Relaxed structures: CF on BiITe

In the stack, the two sheets are strained by up to about 3% to share a cell.

The stack (Bi7C38F38I7Te7), relaxed in r2SCAN+rVV10:
97
Lattice="11.376 0 0 -5.688 9.8519 0 0 0 24.2823" pbc="T T F"
I 4.875 0.938 6.977
I 0.813 2.347 6.976
I 8.126 3.753 6.977
I 4.063 5.16 6.977
I 0 6.568 6.977
I -4.062 7.975 6.976
I 3.25 9.383 6.976
Bi 0 0 9.075
Bi 7.313 1.407 9.076
Bi 3.25 2.815 9.077
Bi -0.813 4.222 9.077
Bi 6.501 5.63 9.076
Bi 2.438 7.037 9.076
Bi -1.626 8.445 9.077
Te 2.435 0.469 10.813
Te 9.751 1.874 10.812
Te 5.689 3.285 10.814
Te 1.626 4.692 10.814
Te -2.438 6.1 10.814
Te 4.876 7.508 10.809
Te 0.814 8.912 10.813
F 3.306 0.516 14.049
F 7.793 1.034 14.044
F 0.909 1.553 14.044
F 5.399 2.069 14.047
F -1.486 2.593 14.05
F 3.004 3.107 14.043
F 7.497 3.628 14.044
F 0.608 4.144 14.047
F 5.1 4.665 14.046
F -1.785 5.18 14.047
F 2.706 5.703 14.046
F 7.194 6.22 14.045
F 0.31 6.738 14.044
F -2.084 7.777 14.044
F 2.406 8.294 14.044
F -4.48 8.812 14.044
F 0.009 9.332 14.049
F 4.502 9.849 14.044
F 4.799 7.255 14.052
C 3.304 0.516 15.427
C 7.794 1.034 15.422
C 0.908 1.553 15.422
C 5.399 2.071 15.425
C -1.486 2.59 15.427
C 3.004 3.108 15.421
C 7.495 3.627 15.422
C 0.609 4.145 15.425
C 5.1 4.664 15.423
C -1.785 5.182 15.425
C 2.705 5.701 15.424
C 7.195 6.219 15.423
C 0.31 6.738 15.422
C 4.8 7.256 15.429
C -2.085 7.775 15.422
C 2.406 8.294 15.422
C -4.48 8.812 15.422
C 0.01 9.331 15.427
C 4.501 9.849 15.422
C 0.31 0.17 15.903
C 4.801 0.689 15.909
C 9.291 1.207 15.905
C 2.405 1.725 15.905
C 6.897 2.244 15.904
C 0.01 2.762 15.907
C 4.501 3.281 15.904
C 8.992 3.8 15.907
C 2.106 4.318 15.904
C 6.597 4.837 15.904
C -0.289 5.355 15.906
C 4.202 5.874 15.908
C -2.683 6.392 15.904
C 1.807 6.911 15.904
C 6.297 7.429 15.906
C -0.588 7.948 15.905
C 3.902 8.467 15.906
C -2.984 8.985 15.905
C 1.507 9.504 15.905
F 0.31 0.17 17.28
F 4.802 0.69 17.285
F 9.29 1.205 17.281
F 2.404 1.726 17.281
F 6.898 2.244 17.28
F 0.011 2.76 17.283
F 4.5 3.281 17.281
F 8.99 3.8 17.283
F 2.107 4.318 17.28
F 6.598 4.836 17.28
F -0.288 5.355 17.282
F 4.201 5.871 17.284
F -2.684 6.392 17.28
F 1.806 6.912 17.28
F 6.298 7.43 17.283
F -0.588 7.947 17.281
F 3.9 8.469 17.282
F -2.985 8.984 17.282
F 1.509 9.503 17.281
